Relaxed crystal structures

NaAlO2 (Pna21), relaxed in HSE06:
{"group": "Pna2_1", "cell": {"a": 5.411, "b": 6.99, "c": 5.225}, "sites": [["Na", "4a", 0.43, 0.1227, 0.49], ["Al", "4a", 0.0615, 0.1259, 0.0062], ["O", "4a", 0.3751, 0.1735, 0.9351], ["O", "4a", 0.0331, 0.0777, 0.3358]]}

Al3H4F5 (C2/c), relaxed in HSE06:
{"group": "I2/a", "cell": {"a": 21.41, "b": 4.806, "c": 4.886, "beta": 91.19}, "sites": [["Al", "4a", 0, 0, 0], ["Al", "8f", 0.1663, 0.0013, -0.0044], ["F", "8f", 0.083, 0.0697, -0.0092], ["F", "4e", 0.25, 0.9408, 0], ["F", "8f", 0.9877, 0.3083, 0.1928], ["H", "8f", 0.176, 0.2351, 0.2611], ["H", "8f", 0.1566, 0.7644, 0.7304]]}

Na3CuAl4O8 (P1), relaxed in HSE06:
{"group": "P1", "cell": {"a": 5.188, "b": 6.946, "c": 5.448, "alpha": 89.09, "beta": 89.7, "gamma": 89.87}, "sites": [["Cu", "1a", 0.54, 0.124, 0.41], ["Na", "1a", 0.5072, 0.931, 0.9569], ["Na", "1a", 1.0093, 0.4193, 0.612], ["Na", "1a", 0.0088, 0.6813, 1.1183], ["Al", "1a", 0.0217, 0.18, 0.1085], ["Al", "1a", 1.0208, 0.9326, 0.6076], ["Al", "1a", 0.5244, 0.434, -0.0104], ["Al", "1a", 0.5241, 0.6792, 0.4854], ["O", "1a", 0.3554, 0.2292, 1.1025], ["O", "1a", 0.3548, 0.8932, 0.5653], ["O", "1a", 0.8569, 0.3849, 1.0075], ["O", "1a", -0.144, 0.7257, 0.5195], ["O", "1a", -0.0711, 0.1295, 0.4168], ["O", "1a", 0.9655, 0.98, 0.9204], ["O", "1a", 0.4581, 0.6353, 0.1748], ["O", "1a", 0.4374, 0.4906, 0.686]]}

NaAlO2 (Cc), relaxed in HSE06:
{"group": "Cc", "cell": {"a": 20.317, "b": 7.096, "c": 5.42, "beta": 87.23}, "sites": [["Al", "4a", 0.0015, 0.8712, 0.0615], ["Al", "4a", 0.1275, 0.3678, 0.4535], ["Al", "4a", 0.2617, 0.874, 0.0499], ["Al", "4a", 0.3811, 0.3914, 0.407], ["Na", "4a", 0.9988, 0.383, 0.0656], ["Na", "4a", 0.132, 0.8688, 0.4378], ["Na", "4a", 0.2459, 0.3796, 0.0616], ["Na", "4a", 0.3686, 0.8636, 0.4224], ["O", "4a", 0.9727, 0.923, 0.3828], ["O", "4a", 0.9722, 0.3342, 0.46], ["O", "4a", 0.1145, 0.4281, 0.1411], ["O", "4a", 0.0883, 0.8471, 0.0524], ["O", "4a", 0.2463, 0.9236, 0.369], ["O", "4a", 0.2128, 0.317, 0.4693], ["O", "4a", 0.3552, 0.4334, 0.1123], ["O", "4a", 0.347, 0.8229, 0.0058]]}

Li7CuAl8O16 (R-3m), relaxed in HSE06:
{"group": "R-3m", "cell": {"a": 5.606, "c": 28.852}, "sites": [["Cu", "3a", 0, 0, 0], ["Li", "3b", 0, 0, 0.5], ["Li", "9e", 0.5, 0, 0], ["Li", "9d", 0.5, 0, 0.5], ["Al", "6c", 0, 0, 0.2478], ["Al", "18h", 0.4996, 0.5004, 0.2486], ["O", "6c", 0, 0, 0.1197], ["O", "6c", 0, 0, 0.3822], ["O", "18h", 0.4993, 0.5007, 0.1202], ["O", "18h", 0.4973, 0.5027, 0.3837]]}

Li7CuAl8O16 (R-3m), relaxed in HSE06:
{"group": "R-3m", "cell": {"a": 5.679, "c": 27.708}, "sites": [["Cu", "3a", 0, 0, 0], ["Li", "3b", 0, 0, 0.5], ["Al", "9e", 0.5, 0, 0], ["Al", "9d", 0.5, 0, 0.5], ["Al", "6c", 0, 0, 0.249], ["Li", "18h", 0.5004, 0.4996, 0.2497], ["O", "6c", 0, 0, 0.1302], ["O", "6c", 0, 0, 0.3694], ["O", "18h", 0.5144, 0.4856, 0.1272], ["O", "18h", 0.4817, 0.5183, 0.3744]]}

Na3Li8CuAl12O24 (P-3m1), relaxed in HSE06:
{"group": "P-3m1", "cell": {"a": 5.628, "c": 14.749}, "sites": [["Cu", "1a", 0, 0, 0], ["Na", "3e", 0.5, 0, 0], ["Li", "2d", "1/3", "2/3", 0.3401], ["Li", "6i", 0.8335, 0.1665, 0.3401], ["Al", "2d", "1/3", "2/3", 0.8192], ["Al", "6i", 0.1667, 0.8333, 0.18], ["Al", "1b", 0, 0, 0.5], ["Al", "3f", 0.5, 0, 0.5], ["O", "2d", "1/3", "2/3", 0.1125], ["O", "6i", 0.8341, 0.1659, 0.112], ["O", "2c", 0, 0, 0.249], ["O", "6i", 0.5003, 0.4997, 0.2488], ["O", "2d", "1/3", "2/3", 0.5685], ["O", "6i", 0.1667, 0.8333, 0.4314]]}

NaAlO2 (R-3m), relaxed in HSE06:
{"group": "R-3m", "cell": {"a": 2.862, "c": 15.885}, "sites": [["Na", "3a", 0, 0, 0], ["Al", "3b", 0, 0, 0.5], ["O", "6c", 0, 0, 0.2296]]}

Na3Li8CuAl12O24 (R-3m), relaxed in HSE06:
{"group": "R-3m", "cell": {"a": 2.815, "c": 178.044}, "sites": [["Cu", "3a", 0, 0, 0], ["Na", "3b", 0, 0, 0.5], ["Na", "6c", 0, 0, 0.8034], ["Li", "6c", 0, 0, 0.0292], ["Li", "6c", 0, 0, 0.7223], ["Li", "6c", 0, 0, 0.4154], ["Li", "6c", 0, 0, 0.1086], ["Al", "6c", 0, 0, 0.6826], ["Al", "6c", 0, 0, 0.3757], ["Al", "6c", 0, 0, 0.0689], ["Al", "6c", 0, 0, 0.762], ["Al", "6c", 0, 0, 0.4552], ["Al", "6c", 0, 0, 0.1517], ["O", "6c", 0, 0, 0.0105], ["O", "6c", 0, 0, 0.3549], ["O", "6c", 0, 0, 0.7034], ["O", "6c", 0, 0, 0.0481], ["O", "6c", 0, 0, 0.3965], ["O", "6c", 0, 0, 0.7412], ["O", "6c", 0, 0, 0.0897], ["O", "6c", 0, 0, 0.4344], ["O", "6c", 0, 0, 0.7828], ["O", "6c", 0, 0, 0.1275], ["O", "6c", 0, 0, 0.4794], ["O", "6c", 0, 0, 0.824]]}

Na3Li8CuAl12O24 (P1), relaxed in HSE06:
{"group": "P1", "cell": {"a": 5.295, "b": 19.483, "c": 4.987, "alpha": 89.99, "beta": 89.88, "gamma": 90.02}, "sites": [["Cu", "1a", 0.4422, 0.0331, 0.4901], ["Na", "1a", 0.9403, 0.1207, 0.4776], ["Na", "1a", 0.0639, 0.2075, 0.9774], ["Na", "1a", 0.561, 0.2984, 0.9781], ["Li", "1a", 0.4109, 0.3879, 0.4999], ["Li", "1a", 0.9139, 0.4668, 0.4944], ["Li", "1a", 0.0833, 0.5487, 0.994], ["Li", "1a", 0.5842, 0.6295, 0.9943], ["Li", "1a", 0.4155, 0.7075, 0.4935], ["Li", "1a", 0.9157, 0.7869, 0.4937], ["Li", "1a", 0.0844, 0.8674, 0.994], ["Li", "1a", 0.584, 0.9497, 0.9932], ["Al", "1a", 0.0729, 0.028, 0], ["Al", "1a", 0.5685, 0.1149, -0.0061], ["Al", "1a", 0.4382, 0.2104, 0.4975], ["Al", "1a", 0.9392, 0.302, 0.5031], ["Al", "1a", 0.0755, 0.3897, -0.0009], ["Al", "1a", 0.575, 0.4704, 0.003], ["Al", "1a", 0.4208, 0.5487, 0.5034], ["Al", "1a", 0.9214, 0.6274, 0.5015], ["Al", "1a", 0.0781, 0.7083, 0.0011], ["Al", "1a", 0.5784, 0.7878, 0.0018], ["Al", "1a", 0.4219, 0.8669, 0.5019], ["Al", "1a", 0.9254, 0.9453, 0.5002], ["O", "1a", 0.393, 0.0405, 0.9099], ["O", "1a", 0.8918, 0.1015, 0.9324], ["O", "1a", 0.1195, 0.2284, 0.4273], ["O", "1a", 0.6171, 0.2857, 0.4319], ["O", "1a", 0.3899, 0.401, 0.8952], ["O", "1a", 0.8934, 0.4618, 0.9056], ["O", "1a", 0.1012, 0.5546, 0.4048], ["O", "1a", 0.6023, 0.6206, 0.4018], ["O", "1a", 0.3973, 0.7157, 0.902], ["O", "1a", 0.8977, 0.7805, 0.9032], ["O", "1a", 0.1031, 0.8724, 0.4041], ["O", "1a", 0.6076, 0.9376, 0.3956], ["O", "1a", 0.0616, 0.0167, 0.3481], ["O", "1a", 0.5271, 0.1333, 0.3369], ["O", "1a", 0.4713, 0.1907, 0.8377], ["O", "1a", 0.9653, 0.3147, 0.85], ["O", "1a", 0.0587, 0.3776, 0.3509], ["O", "1a", 0.5575, 0.4746, 0.3581], ["O", "1a", 0.4395, 0.5441, 0.8578], ["O", "1a", 0.9392, 0.6349, 0.8551], ["O", "1a", 0.061, 0.7005, 0.3548], ["O", "1a", 0.5612, 0.7936, 0.3561], ["O", "1a", 0.4412, 0.8615, 0.8561], ["O", "1a", 0.94, 0.9543, 0.8521]]}

LiAlO2 (P41212), relaxed in HSE06:
{"group": "P4_12_12", "cell": {"a": 5.163, "c": 6.24}, "sites": [["Li", "4a", 0.8139, 0.8139, 0], ["Al", "4a", 0.1757, 0.1757, 0], ["O", "8b", 0.336, 0.2919, 0.7715]]}

Li15CuAl16O32 (R-3m), relaxed in HSE06:
{"group": "R-3m", "cell": {"a": 5.595, "c": 57.187}, "sites": [["Cu", "3a", 0, 0, 0], ["Li", "9e", 0.5, 0, 0], ["Li", "3b", 0, 0, 0.5], ["Li", "9d", 0.5, 0, 0.5], ["Li", "6c", 0, 0, 0.7507], ["Li", "18h", 0.4995, 0.5005, 0.7508], ["Al", "6c", 0, 0, 0.3765], ["Al", "18h", 0.4996, 0.5004, 0.3761], ["Al", "6c", 0, 0, 0.1254], ["Al", "18h", 0.5, 0.5, 0.1254], ["O", "6c", 0, 0, 0.6913], ["O", "18h", 0.5027, 0.4973, 0.6921], ["O", "6c", 0, 0, 0.0604], ["O", "18h", 0.5008, 0.4992, 0.0607], ["O", "6c", 0, 0, 0.441], ["O", "18h", 0.5001, 0.4999, 0.441], ["O", "6c", 0, 0, 0.8098], ["O", "18h", 0.5, 0.5, 0.8098]]}

Li15CuAl16O32 (P2), relaxed in HSE06:
{"group": "P2", "cell": {"a": 7.32, "b": 7.329, "c": 12.509, "beta": 90.02}, "sites": [["Cu", "1a", 0, 0.788, 0], ["Li", "1b", 0, 0.8157, 0.5], ["Li", "1c", 0.5, 0.3097, 0], ["Li", "1d", 0.5, 0.3145, 0.5], ["Li", "2e", 0.0004, 0.1867, 0.2502], ["Li", "2e", 0.4994, 0.685, 0.2502], ["Li", "2e", 0.1862, 0.4967, 0.1251], ["Li", "2e", 0.1861, 0.5001, 0.6244], ["Li", "2e", 0.6861, 0.0013, 0.1258], ["Li", "2e", 0.6856, 0.0001, 0.6247], ["Al", "1a", 0, 0.1769, 0], ["Al", "1b", 0, 0.1768, 0.5], ["Al", "1c", 0.5, 0.6742, 0], ["Al", "1d", 0.5, 0.6756, 0.5], ["Al", "2e", 0.0001, 0.826, 0.2535], ["Al", "2e", 0.4988, 0.3229, 0.2514], ["Al", "2e", 0.8215, 0.4956, 0.1264], ["Al", "2e", 0.8243, 0.5003, 0.6244], ["Al", "2e", 0.3248, -0.0001, 0.1253], ["Al", "2e", 0.3247, 0.0003, 0.6241], ["O", "2e", 0.0222, 0.315, 0.3861], ["O", "2e", 0.0222, 0.3136, 0.8853], ["O", "2e", 0.5229, 0.814, 0.3862], ["O", "2e", 0.5238, 0.8127, 0.8861], ["O", "2e", 0.9752, 0.6798, 0.1438], ["O", "2e", 0.9764, 0.687, 0.6334], ["O", "2e", 0.4788, 0.1843, 0.1379], ["O", "2e", 0.4788, 0.185, 0.6347], ["O", "2e", 0.6842, 0.5191, 0.0122], ["O", "2e", 0.6853, 0.5221, 0.5108], ["O", "2e", 0.1927, 0.0336, 0.0101], ["O", "2e", 0.1857, 0.0235, 0.5105], ["O", "2e", 0.3134, 0.4765, 0.2616], ["O", "2e", 0.3154, 0.4754, 0.7593], ["O", "2e", 0.8144, 0.9785, 0.2623], ["O", "2e", 0.8141, 0.9772, 0.7609]]}

Li15CuAl16O32 (P3m1), relaxed in HSE06:
{"group": "P3m1", "cell": {"a": 5.605, "c": 19.349}, "sites": [["Cu", "1a", 0, 0, 0.9926], ["Li", "3d", 0.4984, 0.5016, 0.9886], ["Li", "1a", 0, 0, 0.2529], ["Li", "3d", 0.5013, 0.4987, 0.2532], ["Li", "1c", "2/3", "1/3", 0.4972], ["Li", "3d", 0.1667, 0.8333, 0.4972], ["Li", "1b", "1/3", "2/3", 0.7414], ["Li", "3d", 0.8337, 0.1663, 0.7413], ["Al", "1c", "2/3", "1/3", 0.1321], ["Al", "3d", 0.1683, 0.8317, 0.1336], ["Al", "1b", "1/3", "2/3", 0.3773], ["Al", "3d", 0.8334, 0.1666, 0.3774], ["Al", "1a", 0, 0, 0.6215], ["Al", "3d", 0.5, 0.5, 0.6215], ["Al", "1c", "2/3", "1/3", 0.8649], ["Al", "3d", 0.167, 0.833, 0.8659], ["O", "1a", 0, 0, 0.0868], ["O", "3d", 0.4997, 0.5003, 0.0827], ["O", "1b", "1/3", "2/3", 0.1874], ["O", "3d", 0.8328, 0.1672, 0.1873], ["O", "1c", "2/3", "1/3", 0.3266], ["O", "3d", 0.1666, 0.8334, 0.3266], ["O", "1a", 0, 0, 0.4314], ["O", "3d", 0.5, 0.5, 0.4314], ["O", "1b", "1/3", "2/3", 0.5707], ["O", "3d", 0.8333, 0.1667, 0.5707], ["O", "1c", "2/3", "1/3", 0.6755], ["O", "3d", 0.1666, 0.8334, 0.6755], ["O", "1a", 0, 0, 0.8152], ["O", "3d", 0.4994, 0.5006, 0.8147], ["O", "1b", "1/3", "2/3", 0.9207], ["O", "3d", 0.8315, 0.1685, 0.9188]]}
